Relaxed structures from a DFT study of the asymmetric 48.9° grain boundary (1 -4 0)/(-10 -2 7) (Σ51) in CsCl-type IrAl

They can include metastable forms and reference structures, such as a clean host or a free molecule. Learned potentials proposed many of the starting structures, and made any amorphous part.

A form of the boundary (132 Al and 132 Ir atoms), relaxed in r2SCAN:
264
Lattice="8.9808 0 -0.0005 0 12.3429 0.0095 -0.1144 -1.1084 33.0149" pbc="T T T"
Al 0 0 0
Al 2.996 0.002 0.001
Ir 1.497 7.621 0.368
Ir 4.491 7.618 0.361
Ir 7.484 7.626 0.358
Al -0.001 2.899 0.728
Al 2.996 2.9 0.732
Al 5.986 2.903 0.73
Ir 1.497 10.524 1.091
Ir 4.488 10.519 1.093
Ir 7.484 10.52 1.092
Al 0.002 5.799 1.458
Al 2.991 5.797 1.466
Al 5.992 5.798 1.464
Ir 1.495 1.079 1.807
Ir 4.492 1.082 1.798
Ir 7.482 1.079 1.806
Al 0.006 8.705 2.204
Al 2.996 8.695 2.196
Al 5.979 8.698 2.195
Ir 1.494 3.98 2.538
Ir 4.491 3.978 2.547
Ir 7.487 3.985 2.523
Al -0.011 11.598 2.931
Al 2.993 11.601 2.939
Al 5.987 11.597 2.93
Ir 1.495 6.879 3.263
Ir 4.493 6.867 3.265
Ir 7.495 6.886 3.255
Al -0.005 2.141 3.655
Al 2.99 2.153 3.651
Al 5.993 2.15 3.659
Ir 1.507 9.769 3.995
Ir 4.486 9.773 3.981
Ir 7.477 9.765 3.994
Al 0.001 5.072 4.407
Al 2.973 5.059 4.41
Al 6.021 5.056 4.4
Ir 1.48 0.33 4.691
Ir 4.494 0.324 4.717
Ir 7.47 0.338 4.712
Al 2.98 7.931 5.128
Al 6.016 7.924 5.106
Al 0.017 7.945 5.191
Ir 4.511 3.23 5.435
Ir 7.501 3.208 5.444
Ir 1.472 3.251 5.418
Al -0.013 10.796 5.788
Al 5.916 10.855 5.9
Al 3.062 10.908 5.993
Ir 4.502 6.104 6.147
Ir 7.497 6.063 6.21
Ir 1.477 6.149 6.253
Al 3.009 1.436 6.455
Al 5.921 1.316 6.746
Al 8.852 1.478 6.724
Ir 4.502 8.982 6.83
Ir 7.477 8.994 6.895
Ir 1.558 9.031 6.975
Al 6.086 4.157 7.292
Al 2.951 4.392 7.305
Al -0.02 4.315 7.459
Ir 1.384 11.938 7.492
Ir 7.467 11.853 7.526
Al 5.964 7.234 7.958
Ir 1.579 2.55 8.241
Al 3.161 7.368 8.205
Ir 4.491 2.562 8.341
Al 0.611 6.793 8.645
Al -0.003 10.055 8.7
Ir 3.378 10.371 8.822
Al 3.094 0.505 8.856
Ir 4.597 5.358 8.948
Al 5.94 10.016 8.955
Ir 5.464 0.211 9.316
Ir 7.296 2.56 9.458
Al 7.072 5.25 9.528
Ir 7.644 7.994 9.566
Al 7.925 -0.025 9.85
Ir 0.413 4.55 10.049
Al 0.821 1.976 10.393
Al 2.899 4.12 10.375
Al 1.945 9.137 10.437
Ir 1.359 11.687 10.375
Ir 2.46 6.704 10.541
Ir 3.454 1.708 10.93
Al 3.939 11.457 11.014
Al 4.971 6.483 11.125
Ir 4.468 8.958 11.092
Ir 5.403 3.909 11.278
Al 5.947 1.402 11.395
Ir 6.423 11.119 11.617
Al 6.891 8.626 11.743
Al 7.89 3.501 11.808
Ir 7.471 6.069 11.824
Ir 8.404 0.908 12.118
Al 8.869 10.638 12.074
Al 0.96 5.634 12.294
Ir 0.429 8.16 12.266
Al 1.926 0.552 12.625
Ir 1.439 3.116 12.555
Al 2.929 7.812 12.808
Ir 2.393 10.365 12.793
Ir 3.431 5.287 13.006
Al 3.949 2.794 13.123
Ir 4.398 0.223 13.299
Al 4.9 10.002 13.348
Al 5.938 4.926 13.531
Ir 5.423 7.461 13.5
Ir 6.432 2.385 13.729
Al 6.894 -0.171 13.862
Ir 7.416 9.639 14.007
Al 7.93 7.093 14.09
Ir 8.424 4.553 14.212
Al -0.05 2.03 14.338
Al 0.923 9.242 14.534
Ir 0.426 11.807 14.476
Ir 1.442 6.713 14.699
Al 1.944 4.199 14.81
Ir 2.432 1.654 14.963
Al 2.922 11.441 15.054
Ir 3.421 8.893 15.167
Al 3.926 6.351 15.273
Ir 4.447 3.824 15.433
Al 4.937 1.295 15.552
Ir 5.421 11.082 15.669
Al 5.917 8.533 15.78
Ir 6.419 5.997 15.894
Al 6.935 3.469 16.023
Ir 7.424 0.927 16.155
Al 7.924 10.718 16.276
Ir 8.425 8.165 16.379
Al 8.923 5.63 16.507
Ir 0.44 3.096 16.636
Al 0.941 0.542 16.74
Ir 1.441 10.333 16.861
Al 1.93 7.791 16.993
Ir 2.445 5.263 17.122
Al 2.948 2.727 17.235
Ir 3.443 0.178 17.347
Al 3.928 9.965 17.464
Ir 4.418 7.436 17.583
Al 4.939 4.909 17.743
Ir 5.444 2.367 17.849
Al 5.943 -0.181 17.962
Ir 6.433 9.606 18.053
Al 6.92 7.061 18.205
Ir 7.422 4.547 18.317
Ir 8.439 -0.547 18.539
Al 7.942 2.018 18.481
Al 8.915 9.23 18.678
Ir 0.44 6.708 18.804
Al 0.935 4.167 18.926
Ir 1.448 1.621 19.008
Al 1.97 11.431 19.154
Ir 2.433 8.875 19.286
Ir 3.441 3.799 19.515
Al 2.927 6.334 19.485
Al 3.964 1.258 19.668
Ir 4.466 11.037 19.716
Al 4.915 8.466 19.893
Ir 5.434 5.973 20.01
Ir 6.472 0.895 20.223
Al 5.936 3.448 20.208
Al 6.938 10.708 20.391
Ir 7.425 8.144 20.461
Ir 8.436 3.1 20.75
Al 7.905 5.626 20.722
Al -0.004 0.622 20.941
Ir 0.461 10.352 20.898
Ir 1.393 5.191 21.192
Al 0.975 7.759 21.208
Al 1.974 2.634 21.273
Ir 2.441 0.141 21.399
Al 2.917 9.858 21.621
Ir 3.462 7.351 21.738
Ir 4.397 2.302 21.924
Al 3.894 4.777 21.891
Al 4.926 -0.197 22.002
Ir 5.41 9.552 22.085
Ir 6.405 4.556 22.475
Ir 7.505 -0.427 22.641
Al 6.92 2.123 22.579
Al 5.965 7.14 22.641
Al 8.044 9.284 22.622
Ir 8.452 6.71 22.967
Al 0.94 11.286 23.166
Ir 1.22 3.266 23.45
Al 1.792 6.01 23.488
Ir 1.568 8.7 23.558
Ir 3.4 11.049 23.7
Al 2.924 1.244 24.061
Ir 4.268 5.902 24.068
Ir 5.486 0.889 24.194
Al 5.77 10.755 24.16
Al 8.867 1.205 24.315
Al 8.254 4.467 24.37
Ir 4.373 8.698 24.675
Al 5.704 3.892 24.811
Ir 7.286 8.71 24.775
Al 2.901 4.026 25.058
Ir 7.48 -0.678 25.524
Ir 1.397 -0.593 25.489
Al 8.884 6.945 25.557
Al 5.914 6.868 25.711
Al 2.778 7.103 25.724
Ir 7.306 2.229 26.04
Ir 1.387 2.266 26.121
Ir 4.363 2.278 26.186
Al 0.013 9.782 26.292
Al 2.944 9.944 26.27
Al 5.856 9.824 26.56
Ir 7.388 5.111 26.763
Ir 1.367 5.197 26.806
Ir 4.362 5.156 26.869
Al 5.803 0.352 27.023
Al 2.948 0.405 27.116
Al 8.877 0.464 27.227
Ir 4.354 8.03 27.58
Ir 7.392 8.009 27.598
Ir 1.364 8.052 27.572
Al 8.847 3.315 27.824
Al 2.848 3.336 27.91
Al 5.885 3.329 27.888
Ir 1.394 10.922 28.304
Ir 4.371 10.936 28.299
Ir 7.384 10.93 28.325
Al 2.844 6.204 28.616
Al 5.892 6.202 28.606
Al 8.863 6.188 28.608
Ir 1.388 1.495 29.022
Ir 4.379 1.487 29.035
Ir 7.358 1.492 29.021
Al 2.872 9.11 29.356
Al 5.875 9.107 29.364
Al 8.869 9.119 29.361
Ir 1.369 4.374 29.761
Ir 4.371 4.393 29.751
Ir 7.369 4.381 29.753
Al 2.877 -0.337 30.086
Al 5.872 -0.34 30.077
Al 8.875 -0.338 30.084
Ir 1.377 7.276 30.493
Ir 4.373 7.282 30.468
Ir 7.371 7.28 30.478
Al 2.885 2.562 30.821
Al 5.868 2.565 30.82
Al 8.858 2.555 30.812
Ir 1.383 10.181 31.209
Ir 4.373 10.178 31.218
Ir 7.369 10.182 31.209
Al 5.874 5.463 31.549
Al 2.872 5.462 31.552
Al 8.863 5.461 31.558
Ir 1.381 0.741 31.924
Ir 4.377 0.741 31.923
Ir 7.367 0.736 31.925
Al 2.878 8.357 32.286
Al 5.868 8.36 32.283
Al 8.865 8.361 32.288
Ir 7.368 3.639 32.647
Ir 1.381 3.634 32.658
Ir 4.373 3.642 32.655
Al 5.868 -1.085 33.005

A form of the boundary (133 Al and 133 Ir atoms), relaxed in r2SCAN:
266
Lattice="8.9808 0 0.0039 0 12.3429 -0.0091 -0.6135 3.5314 33.2396" pbc="T T T"
Ir 3.01 6.145 0.004
Ir 0 6.171 0
Ir 5.985 6.173 -0.001
Al 1.503 1.448 0.345
Al 7.483 1.447 0.364
Al 4.493 1.451 0.352
Ir -0.002 9.081 0.72
Ir 2.992 9.07 0.746
Ir 5.981 9.066 0.754
Al 1.498 4.345 1.083
Al 4.493 4.347 1.087
Al 7.489 4.346 1.089
Ir 2.994 11.982 1.43
Ir 0.002 11.971 1.455
Ir 5.984 11.971 1.473
Al 4.478 7.25 1.848
Al 1.498 7.253 1.833
Al 7.484 7.254 1.843
Ir 3.002 2.53 2.144
Ir 5.993 2.532 2.15
Ir 0.013 2.518 2.159
Al 4.482 10.149 2.583
Al 1.503 10.158 2.574
Al 7.468 10.155 2.58
Ir 0.009 5.424 2.88
Ir 2.989 5.415 2.909
Ir 5.983 5.418 2.9
Al 1.514 0.709 3.297
Al 4.486 0.708 3.3
Al 7.503 0.699 3.307
Ir 0.003 8.345 3.591
Ir 2.978 8.332 3.647
Ir 5.965 8.322 3.653
Al 1.503 3.545 4.031
Al 4.454 3.576 4.032
Al 7.541 3.571 3.998
Ir 0.011 11.224 4.359
Ir 2.997 11.213 4.372
Ir 5.96 11.238 4.373
Al 4.459 6.496 4.743
Al 7.489 6.51 4.731
Al 1.495 6.509 4.782
Ir 3.01 1.712 5.107
Ir 0.014 1.762 5.058
Ir 6.004 1.771 5.054
Al 7.479 9.467 5.421
Al 4.363 9.444 5.605
Al 1.513 9.499 5.658
Ir 6.063 4.609 5.766
Ir 0.031 4.71 5.759
Ir 2.941 4.538 5.856
Al 1.484 12.232 6.198
Al 7.361 12.37 6.286
Ir -0.103 7.694 6.424
Ir 2.92 7.598 6.507
Al 4.394 12.308 6.502
Ir 5.976 7.621 6.562
Al 4.746 2.75 6.935
Al 7.629 2.939 7.035
Ir 5.997 10.427 7.191
Al 4.55 5.74 7.264
Ir 8.822 10.58 7.34
Al 2.196 2.094 7.49
Al 7.56 5.731 7.558
Ir -0.065 1.087 7.865
Ir 1.103 4.221 8.316
Al 0.958 6.729 8.28
Al 2.648 9.176 8.503
Ir 2.19 11.751 8.577
Al 7.813 8.471 8.701
Ir 4.18 1.502 9.014
Al 3.5 3.985 9.013
Ir 3.227 6.534 9.052
Al 4.631 11.302 9.086
Ir 5.208 8.71 9.214
Ir 6.09 3.736 9.267
Al 6.713 1.085 9.362
Al 5.731 6.291 9.521
Ir 7.176 10.866 9.674
Al 8.605 3.136 9.937
Ir 8.13 5.776 9.985
Al 0.625 10.433 10.088
Ir 0.189 12.977 10.385
Ir 1.132 8 10.467
Al 1.616 5.379 10.607
Ir 2.131 2.868 10.782
Al 2.684 12.704 10.814
Ir 3.178 10.144 10.925
Al 3.683 7.672 11.123
Al 4.707 2.536 11.23
Ir 4.167 5.051 11.273
Al 5.727 9.758 11.44
Ir 5.194 12.316 11.407
Al 6.665 4.646 11.712
Ir 6.176 7.234 11.745
Ir 7.163 2.137 11.885
Al 7.662 11.899 11.984
Al 8.657 6.882 12.223
Ir 8.182 9.412 12.166
Ir 0.158 4.311 12.429
Al 0.676 1.769 12.533
Al 1.681 9.047 12.725
Ir 1.21 11.559 12.673
Ir 2.178 6.489 12.922
Al 2.667 3.939 12.992
Ir 3.197 1.415 13.128
Al 3.693 11.217 13.194
Ir 4.183 8.691 13.38
Al 4.694 6.14 13.484
Ir 5.185 3.583 13.605
Al 5.682 13.388 13.687
Ir 6.172 10.852 13.844
Al 6.695 8.326 13.954
Ir 7.179 5.763 14.1
Al 7.666 3.213 14.186
Ir 8.168 13.015 14.332
Al 8.677 10.469 14.409
Ir 0.195 7.931 14.579
Al 0.685 5.385 14.681
Ir 1.192 2.842 14.831
Al 1.696 12.643 14.912
Ir 2.196 10.104 15.066
Al 2.692 7.572 15.169
Ir 3.193 5.019 15.308
Al 3.693 2.485 15.409
Ir 4.186 12.293 15.53
Al 4.687 9.754 15.654
Ir 5.186 7.211 15.776
Al 5.69 4.662 15.892
Ir 6.184 2.123 16.015
Al 6.681 11.921 16.125
Ir 7.185 9.385 16.259
Al 7.681 6.836 16.378
Ir 8.184 4.294 16.507
Al -0.299 14.096 16.612
Ir 0.198 11.556 16.735
Al 0.7 9.014 16.864
Ir 1.197 6.465 16.983
Al 1.701 3.929 17.118
Ir 2.198 13.727 17.228
Al 2.692 11.188 17.351
Ir 3.196 8.639 17.466
Al 3.695 6.096 17.589
Ir 4.195 3.557 17.712
Al 4.689 13.364 17.833
Ir 5.189 10.831 17.935
Al 5.69 8.278 18.073
Ir 6.186 5.745 18.177
Al 6.686 3.207 18.331
Ir 7.189 13.008 18.411
Al 7.697 10.464 18.562
Ir 8.187 7.918 18.663
Al -0.295 5.381 18.834
Ir 0.214 2.834 18.91
Ir 1.203 10.087 19.143
Al 0.716 12.636 19.056
Al 1.687 7.524 19.289
Ir 2.21 4.998 19.398
Al 2.7 2.462 19.556
Ir 3.197 12.267 19.637
Al 3.687 9.71 19.758
Ir 4.199 7.158 19.862
Al 4.688 4.633 20.048
Ir 5.185 14.435 20.114
Ir 6.203 9.361 20.32
Al 5.715 11.911 20.25
Al 6.701 6.803 20.518
Ir 7.172 4.291 20.57
Al 7.706 14.081 20.71
Ir 8.224 11.538 20.814
Al -0.276 8.968 21.02
Ir 0.2 6.438 21.076
Al 0.719 3.95 21.259
Ir 1.219 13.712 21.357
Ir 2.206 8.616 21.497
Al 1.717 11.203 21.531
Ir 3.188 3.534 21.836
Al 2.655 6.092 21.803
Ir 4.215 10.799 21.969
Al 3.675 13.314 22.012
Al 4.699 8.178 22.12
Ir 5.204 5.706 22.317
Al 5.698 3.145 22.429
Ir 6.251 12.982 22.461
Al 6.766 10.471 22.635
Ir 7.25 7.85 22.775
Ir 8.192 2.873 22.858
Al 7.757 5.417 23.155
Ir 0.251 10.074 23.257
Al -0.223 12.714 23.305
Ir 1.206 4.984 23.569
Al 2.651 9.559 23.721
Al 1.669 14.765 23.88
Ir 3.174 7.14 24.028
Ir 2.291 12.113 23.975
Al 3.751 4.548 24.157
Ir 5.155 9.316 24.19
Al 4.882 11.865 24.229
Ir 4.202 14.348 24.228
Al 0.569 7.379 24.541
Ir 6.192 4.099 24.665
Al 5.734 6.674 24.739
Ir 7.279 11.629 24.927
Al 7.424 9.121 24.962
Ir 8.447 14.763 25.377
Al 0.822 10.118 25.685
Al 6.186 13.756 25.752
Ir -0.44 5.27 25.903
Al 3.832 10.11 25.979
Ir 2.385 5.423 26.052
Al 0.753 12.911 26.208
Al 3.636 13.1 26.307
Al 3.988 3.542 26.741
Ir 2.406 8.229 26.681
Ir 5.462 8.252 26.735
Ir -0.495 8.156 26.815
Al 1.021 3.479 26.957
Al 6.897 3.618 27.045
Ir 5.441 11.311 27.386
Ir 8.35 11.14 27.484
Ir 2.319 11.241 27.476
Al 4.019 6.406 27.638
Al 6.869 6.35 27.584
Al 0.903 6.383 27.822
Ir 5.372 14.138 28.135
Ir 2.378 14.079 28.189
Ir 8.368 14.088 28.185
Al 0.893 9.34 28.511
Al 6.887 9.34 28.46
Al 3.922 9.354 28.499
Ir 2.421 4.612 28.869
Ir 5.385 4.637 28.871
Ir 8.37 4.626 28.883
Al 0.841 12.279 29.245
Al 3.928 12.274 29.21
Al 6.879 12.305 29.212
Ir 2.417 7.528 29.589
Ir 5.403 7.518 29.596
Ir 8.379 7.505 29.652
Al 3.896 15.142 29.943
Al 6.867 15.141 29.945
Al 0.878 15.151 29.935
Ir 2.398 10.432 30.342
Ir 5.393 10.435 30.333
Ir 8.372 10.426 30.362
Al 0.914 5.695 30.662
Al 3.9 5.701 30.659
Al 6.879 5.692 30.668
Ir 2.389 13.318 31.093
Ir 5.38 13.32 31.099
Ir 8.369 13.332 31.084
Al 0.898 8.595 31.4
Al 3.904 8.6 31.394
Al 6.884 8.597 31.409
Ir 2.398 3.879 31.769
Ir 5.388 3.868 31.813
Ir 8.379 3.879 31.787
Al 0.893 11.504 32.154
Al 3.889 11.503 32.155
Al 6.884 11.505 32.159
Ir -0.597 6.769 32.518
Ir 2.401 6.784 32.489
Ir 5.39 6.78 32.497
Al 0.899 14.403 32.879
Al 3.889 14.398 32.891
Al 6.879 14.401 32.897
